Relaxed structures: R-3m PtCoO2(01-12) on P63mc GaN(0001)A

4 cells of PtCoO2(01-12) on 8 of GaN(0001)A, with [01-1-1] along [11-20]; the film is strained by +3.4% and −2.1% in the plane and −0.4% along its normal. The learned potential PET-MAD placed the film on the substrate, for up to three pairs of terminations. DFT then relaxed up to 6 Å on each side of the interface, with the rest of the substrate held and the rest of the film rigid, and the same atoms of each slab alone.

The interface (20 Co, 72 Ga, 72 N, 40 O and 20 Pt atoms), relaxed in r2SCAN+rVV10:
224
Lattice="6.3647 0 0 0 11.0241 0 0 0 48" pbc="T T F"
N 1.593 0.886 7.128
N 3.21 3.69 7.128
N 6.339 3.689 7.13
N 4.775 6.398 7.128
N 0.028 9.202 7.128
N 3.156 9.201 7.13
Ga 0.217 1.96 7.735
Ga 2.969 1.961 7.734
Ga 1.592 4.343 7.735
Ga 4.775 4.594 7.673
Ga 3.4 7.472 7.735
Ga 6.151 7.473 7.734
Ga 4.775 9.855 7.735
Ga 1.593 10.106 7.673
N 3.195 1.831 9.667
N 6.354 1.831 9.668
N 1.592 4.606 9.667
N 4.775 4.594 9.691
N 0.013 7.343 9.667
N 3.171 7.343 9.668
N 1.593 10.106 9.691
N 4.775 10.118 9.667
Ga 1.593 0.893 10.303
Ga 4.774 0.918 10.301
Ga 3.207 3.688 10.302
Ga 6.343 3.688 10.302
Ga 1.592 6.43 10.301
Ga 4.775 6.405 10.303
Ga 0.024 9.2 10.302
Ga 3.161 9.2 10.302
N 1.591 0.919 12.251
N 4.774 0.919 12.251
N 0 3.675 12.251
N 3.182 3.675 12.251
N 1.591 6.431 12.251
N 4.774 6.431 12.251
N 0 9.187 12.251
N 3.182 9.187 12.251
Ga 0 1.837 12.89
Ga 3.182 1.837 12.89
Ga 1.591 4.593 12.89
Ga 4.774 4.593 12.89
Ga 0 7.349 12.89
Ga 3.182 7.349 12.89
Ga 1.591 10.105 12.89
Ga 4.774 10.105 12.89
N 0 1.837 14.842
N 3.182 1.837 14.842
N 1.591 4.593 14.842
N 4.774 4.593 14.842
N 0 7.349 14.842
N 3.182 7.349 14.842
N 1.591 10.105 14.842
N 4.774 10.105 14.842
Ga 1.591 0.919 15.481
Ga 4.774 0.919 15.481
Ga 0 3.675 15.481
Ga 3.182 3.675 15.481
Ga 1.591 6.431 15.481
Ga 4.774 6.431 15.481
Ga 0 9.187 15.481
Ga 3.182 9.187 15.481
N 1.591 0.919 17.434
N 4.774 0.919 17.434
N 0 3.675 17.434
N 3.182 3.675 17.434
N 1.591 6.431 17.434
N 4.774 6.431 17.434
N 0 9.187 17.434
N 3.182 9.187 17.434
Ga 0 1.837 18.073
Ga 3.182 1.837 18.073
Ga 1.591 4.593 18.073
Ga 4.774 4.593 18.073
Ga 0 7.349 18.073
Ga 3.182 7.349 18.073
Ga 1.591 10.105 18.073
Ga 4.774 10.105 18.073
N 0 1.837 20.025
N 3.182 1.837 20.025
N 1.591 4.593 20.025
N 4.774 4.593 20.025
N 0 7.349 20.025
N 3.182 7.349 20.025
N 1.591 10.105 20.025
N 4.774 10.105 20.025
Ga 1.591 0.919 20.664
Ga 4.774 0.919 20.664
Ga 0 3.675 20.664
Ga 3.182 3.675 20.664
Ga 1.591 6.431 20.664
Ga 4.774 6.431 20.664
Ga 0 9.187 20.664
Ga 3.182 9.187 20.664
N 1.591 0.919 22.616
N 4.774 0.919 22.616
N 0 3.675 22.616
N 3.182 3.675 22.616
N 1.591 6.431 22.616
N 4.774 6.431 22.616
N 0 9.187 22.616
N 3.182 9.187 22.616
Ga 0 1.837 23.255
Ga 3.182 1.837 23.255
Ga 1.591 4.593 23.255
Ga 4.774 4.593 23.255
Ga 0 7.349 23.255
Ga 3.182 7.349 23.255
Ga 1.591 10.105 23.255
Ga 4.774 10.105 23.255
N 0.018 1.823 25.215
N 3.202 1.831 25.219
N 1.614 4.631 25.183
N 4.78 4.589 25.201
N 0.018 7.335 25.215
N 3.203 7.343 25.219
N 1.613 10.143 25.184
N 4.779 10.101 25.201
Ga 0.037 3.68 25.768
Ga 3.171 3.675 25.819
Ga 0.036 9.192 25.769
Ga 3.17 9.187 25.82
Ga 1.618 0.939 25.907
Ga 4.79 0.905 25.87
Ga 4.791 6.417 25.872
Ga 1.619 6.45 25.906
N 0.116 3.72 27.668
N 3.131 3.696 27.747
N 0.114 9.23 27.67
N 3.129 9.209 27.748
N 4.817 0.858 27.85
N 1.643 0.989 27.902
N 4.818 6.369 27.853
N 1.644 6.5 27.901
Ga 4.799 4.498 28.328
Ga 4.797 10.012 28.326
Ga 1.595 4.657 28.422
Ga 1.594 10.17 28.424
Ga 0.004 1.933 28.474
Ga 0.007 7.442 28.475
Ga 3.32 1.926 28.595
Ga 3.319 7.438 28.595
N 4.979 3.034 29.573
N 4.981 8.551 29.572
O 0.704 1.782 30.542
O 0.745 4.563 30.5
O 0.703 7.295 30.538
O 0.745 10.076 30.5
Co 5.943 0.404 31.132
Pt 2.699 1.794 31.105
Co 5.862 3.158 31.094
Pt 2.696 4.555 31.14
Co 5.942 5.915 31.13
Pt 2.698 7.307 31.102
Co 5.861 8.671 31.092
Pt 2.696 10.067 31.14
O 4.696 4.552 31.649
O 4.696 10.065 31.649
O 4.698 1.769 31.672
O 4.697 7.281 31.67
O 0.029 0.411 32.968
O 0.041 3.171 32.994
O 0.029 5.924 32.968
O 0.041 8.683 32.993
Pt 1.987 0.417 33.471
Co 5.189 1.792 33.477
Pt 1.988 3.167 33.504
Co 5.188 4.544 33.47
Pt 1.987 5.929 33.471
Co 5.189 7.304 33.476
Pt 1.987 8.679 33.504
Co 5.188 10.055 33.47
O 3.966 0.413 33.977
O 3.979 3.167 33.979
O 3.966 5.926 33.977
O 3.978 8.679 33.978
O 5.663 1.79 35.315
O 5.662 4.548 35.312
O 5.663 7.302 35.315
O 5.662 10.06 35.312
Co 4.45 0.412 35.811
Pt 1.267 1.791 35.809
Co 4.45 3.168 35.811
Pt 1.267 4.547 35.809
Co 4.45 5.924 35.811
Pt 1.267 7.303 35.809
Co 4.45 8.68 35.811
Pt 1.267 10.059 35.809
O 3.251 1.79 36.316
O 3.251 4.546 36.316
O 3.251 7.302 36.316
O 3.251 10.058 36.316
O 4.929 0.411 37.633
O 4.929 3.167 37.633
O 4.929 5.923 37.633
O 4.929 8.679 37.633
Pt 0.543 0.411 38.098
Pt 0.543 3.167 38.098
Pt 0.543 5.923 38.098
Pt 0.543 8.679 38.098
Co 3.733 1.788 38.153
Co 3.733 4.544 38.153
Co 3.733 7.3 38.153
Co 3.733 10.056 38.153
O 2.53 0.41 38.625
O 2.53 3.166 38.625
O 2.53 5.922 38.625
O 2.53 8.678 38.625
O 4.18 1.788 40.024
O 4.18 4.544 40.024
O 4.18 7.3 40.024
O 4.18 10.056 40.024
Co 2.876 0.409 40.433
Pt 6.197 1.79 40.395
Co 2.876 3.165 40.433
Pt 6.197 4.546 40.395
Co 2.876 5.921 40.433
Pt 6.197 7.302 40.395
Co 2.876 8.677 40.433
Pt 6.197 10.058 40.395
O 1.747 1.787 40.908
O 1.747 4.543 40.908
O 1.747 7.299 40.908
O 1.747 10.055 40.908

The strained slab of R-3m PtCoO2(01-12) alone (20 Co, 40 O and 20 Pt atoms), relaxed in r2SCAN+rVV10:
80
Lattice="6.3647 0 0 0 11.0241 0 0 0 24" pbc="T T F"
O 0.938 1.813 6.88
O 0.938 4.569 6.88
O 0.938 7.325 6.88
O 0.938 10.081 6.881
Co 6.184 0.435 7.366
Pt 2.857 1.814 7.39
Co 6.184 3.191 7.366
Pt 2.857 4.57 7.39
Co 6.184 5.947 7.366
Pt 2.857 7.326 7.39
Co 6.184 8.703 7.366
Pt 2.857 10.082 7.39
O 4.884 1.813 7.792
O 4.884 4.569 7.792
O 4.884 7.325 7.792
O 4.884 10.081 7.792
O 0.17 0.435 9.183
O 0.17 3.191 9.183
O 0.17 5.947 9.183
O 0.17 8.703 9.183
Co 5.317 1.813 9.644
Co 5.317 4.569 9.644
Co 5.317 7.325 9.644
Co 5.317 10.081 9.644
Pt 2.136 0.436 9.689
Pt 2.136 3.192 9.689
Pt 2.136 5.948 9.689
Pt 2.136 8.704 9.689
O 4.105 0.435 10.164
O 4.105 3.191 10.164
O 4.105 5.947 10.164
O 4.105 8.703 10.164
O 5.785 1.813 11.497
O 5.785 4.569 11.497
O 5.785 7.325 11.497
O 5.785 10.081 11.497
Co 4.575 0.435 12
Pt 1.392 1.813 11.998
Co 4.575 3.191 12
Pt 1.392 4.569 11.998
Co 4.575 5.947 12
Pt 1.392 7.325 11.998
Co 4.575 8.703 12
Pt 1.392 10.082 11.998
O 3.376 1.812 12.505
O 3.376 4.569 12.505
O 3.376 7.324 12.505
O 3.376 10.081 12.505
O 5.055 0.434 13.822
O 5.055 3.19 13.822
O 5.055 5.946 13.822
O 5.055 8.702 13.822
Pt 0.668 0.434 14.287
Co 3.858 1.811 14.343
Pt 0.668 3.19 14.287
Co 3.858 4.567 14.343
Pt 0.668 5.946 14.287
Co 3.858 7.323 14.343
Pt 0.668 8.702 14.287
Co 3.858 10.079 14.343
O 2.655 0.433 14.814
O 2.655 3.189 14.814
O 2.655 5.945 14.814
O 2.655 8.701 14.814
O 4.305 1.811 16.213
O 4.305 4.567 16.213
O 4.305 7.323 16.213
O 4.305 10.079 16.213
Co 3.001 0.432 16.622
Pt 6.322 1.813 16.585
Co 3.001 3.188 16.622
Pt 6.322 4.569 16.585
Co 3.001 5.944 16.622
Pt 6.322 7.325 16.585
Co 3.001 8.7 16.622
Pt 6.322 10.081 16.585
O 1.872 1.81 17.097
O 1.872 4.566 17.097
O 1.872 7.322 17.097
O 1.872 10.078 17.097

The interface (20 Co, 72 Ga, 72 N, 40 O and 20 Pt atoms), relaxed in r2SCAN+rVV10:
224
Lattice="6.3647 0 0 0 11.0241 0 0 0 50.4" pbc="T T F"
Ga 3.207 3.675 7.575
Ga 0.025 9.187 7.575
N 3.183 3.672 9.508
N 0.001 9.184 9.508
N 1.587 0.918 9.655
N 4.774 0.918 9.654
N 6.363 3.671 9.655
N 1.592 6.43 9.654
N 4.769 6.43 9.655
N 3.181 9.183 9.655
Ga 6.363 1.836 10.048
Ga 3.181 7.348 10.048
Ga 3.182 1.805 10.1
Ga 1.565 4.607 10.098
Ga 4.8 4.608 10.101
Ga 6.364 7.317 10.1
Ga 1.617 10.12 10.101
Ga 4.747 10.119 10.098
N 0.001 1.837 12.112
N 3.183 1.847 12.108
N 1.601 4.588 12.108
N 4.766 4.588 12.109
N 3.183 7.349 12.112
N 0.001 7.359 12.108
N 1.584 10.1 12.109
N 4.783 10.1 12.108
Ga 1.589 0.92 12.681
Ga 4.778 0.92 12.68
Ga 0.001 3.671 12.68
Ga 3.183 3.675 12.705
Ga 1.596 6.433 12.68
Ga 4.771 6.433 12.681
Ga 0.001 9.187 12.705
Ga 3.184 9.183 12.68
N 1.591 0.919 14.664
N 4.774 0.919 14.664
N 0 3.675 14.664
N 3.182 3.675 14.664
N 1.591 6.431 14.664
N 4.774 6.431 14.664
N 0 9.187 14.664
N 3.182 9.187 14.664
Ga 0 1.837 15.303
Ga 3.182 1.837 15.303
Ga 1.591 4.593 15.303
Ga 4.774 4.593 15.303
Ga 0 7.349 15.303
Ga 3.182 7.349 15.303
Ga 1.591 10.105 15.303
Ga 4.774 10.105 15.303
N 0 1.837 17.255
N 3.182 1.837 17.255
N 1.591 4.593 17.255
N 4.774 4.593 17.255
N 0 7.349 17.255
N 3.182 7.349 17.255
N 1.591 10.105 17.255
N 4.774 10.105 17.255
Ga 1.591 0.919 17.894
Ga 4.774 0.919 17.894
Ga 0 3.675 17.894
Ga 3.182 3.675 17.894
Ga 1.591 6.431 17.894
Ga 4.774 6.431 17.894
Ga 0 9.187 17.894
Ga 3.182 9.187 17.894
N 1.591 0.919 19.847
N 4.774 0.919 19.847
N 0 3.675 19.847
N 3.182 3.675 19.847
N 1.591 6.431 19.847
N 4.774 6.431 19.847
N 0 9.187 19.847
N 3.182 9.187 19.847
Ga 0 1.837 20.486
Ga 3.182 1.837 20.486
Ga 1.591 4.593 20.486
Ga 4.774 4.593 20.486
Ga 0 7.349 20.486
Ga 3.182 7.349 20.486
Ga 1.591 10.105 20.486
Ga 4.774 10.105 20.486
N 0 1.837 22.438
N 3.182 1.837 22.438
N 1.591 4.593 22.438
N 4.774 4.593 22.438
N 0 7.349 22.438
N 3.182 7.349 22.438
N 1.591 10.105 22.438
N 4.774 10.105 22.438
Ga 1.591 0.919 23.077
Ga 4.774 0.919 23.077
Ga 0 3.675 23.077
Ga 3.182 3.675 23.077
Ga 1.591 6.431 23.077
Ga 4.774 6.431 23.077
Ga 0 9.187 23.077
Ga 3.182 9.187 23.077
N 1.591 0.919 25.03
N 4.774 0.919 25.03
N 0 3.675 25.03
N 3.182 3.675 25.03
N 1.591 6.431 25.03
N 4.774 6.431 25.03
N 0 9.187 25.03
N 3.182 9.187 25.03
Ga 0 1.837 25.669
Ga 3.182 1.837 25.669
Ga 1.591 4.593 25.669
Ga 4.774 4.593 25.669
Ga 0 7.349 25.669
Ga 3.182 7.349 25.669
Ga 1.591 10.105 25.669
Ga 4.774 10.105 25.669
N 3.218 1.821 27.638
N 6.353 1.829 27.634
N 1.585 4.581 27.582
N 4.745 4.609 27.631
N 0.002 7.345 27.62
N 3.196 7.363 27.615
N 1.561 10.092 27.61
N 4.75 10.121 27.63
Ga 1.605 0.908 28.184
Ga 0.003 3.691 28.229
Ga 1.614 6.4 28.231
Ga 4.775 6.453 28.209
Ga 3.133 3.663 28.273
Ga 3.169 9.21 28.287
Ga 6.312 9.194 28.289
Ga 4.794 0.882 28.392
N 1.625 0.918 30.131
N 6.345 3.748 30.144
N 1.661 6.422 30.11
N 3.187 3.635 30.201
N 6.316 9.126 30.209
N 3.025 9.164 30.197
N 4.797 6.452 30.344
N 4.873 1.013 30.431
Ga 4.734 4.571 30.5
Ga 0.131 1.969 30.64
Ga 0.134 7.321 30.632
Ga 3.147 7.375 30.738
Ga 1.466 10.122 30.706
Ga 3.206 1.833 30.757
O 0.452 2.1 32.594
O 0.444 7.578 32.601
O 0.494 10.38 32.607
O 0.431 4.87 32.67
Co 5.619 0.704 33.012
Co 5.66 9.007 33.016
Pt 2.422 2.09 33.125
Co 5.67 3.497 33.09
Pt 2.348 4.848 33.138
Co 5.64 6.214 33.119
Pt 2.422 7.602 33.126
Pt 2.434 10.365 33.172
O 4.403 2.095 33.537
O 4.403 7.628 33.538
O 4.419 10.359 33.527
O 4.38 4.845 33.553
O 6.051 0.72 34.879
O 6.044 3.47 34.931
O 6.044 6.234 34.929
O 6.052 8.984 34.89
Pt 1.641 0.718 35.436
Co 4.838 2.089 35.387
Pt 1.644 3.472 35.44
Co 4.831 4.849 35.405
Pt 1.648 6.231 35.438
Co 4.838 7.619 35.39
Pt 1.644 8.985 35.437
Co 4.847 10.365 35.38
O 3.625 0.715 35.91
O 3.622 3.469 35.912
O 3.622 6.234 35.912
O 3.626 8.99 35.91
O 5.302 2.095 37.239
O 5.301 4.853 37.246
O 5.302 7.609 37.24
O 5.303 10.365 37.237
Co 4.091 0.719 37.746
Pt 0.908 2.097 37.745
Co 4.091 3.474 37.746
Pt 0.908 4.853 37.745
Co 4.091 6.23 37.746
Pt 0.908 7.609 37.745
Co 4.091 8.986 37.746
Pt 0.908 10.365 37.745
O 2.892 2.096 38.252
O 2.892 4.852 38.252
O 2.892 7.608 38.252
O 2.892 10.364 38.252
O 4.57 0.717 39.569
O 4.57 3.473 39.569
O 4.57 6.229 39.569
O 4.57 8.985 39.569
Pt 0.184 0.717 40.033
Pt 0.184 3.473 40.033
Pt 0.184 6.229 40.033
Pt 0.184 8.985 40.033
Co 3.374 2.094 40.089
Co 3.374 4.85 40.089
Co 3.374 7.606 40.089
Co 3.374 10.362 40.089
O 2.171 0.716 40.561
O 2.171 3.472 40.561
O 2.171 6.228 40.561
O 2.171 8.984 40.561
O 3.821 2.094 41.959
O 3.821 4.85 41.959
O 3.821 7.606 41.959
O 3.821 10.362 41.959
Pt 5.838 2.096 42.331
Pt 5.838 4.852 42.331
Pt 5.838 7.609 42.331
Pt 5.838 10.364 42.331
Co 2.517 0.715 42.368
Co 2.517 3.471 42.368
Co 2.517 6.227 42.368
Co 2.517 8.983 42.368
O 1.387 2.093 42.843
O 1.387 4.849 42.843
O 1.387 7.605 42.843
O 1.387 10.361 42.843
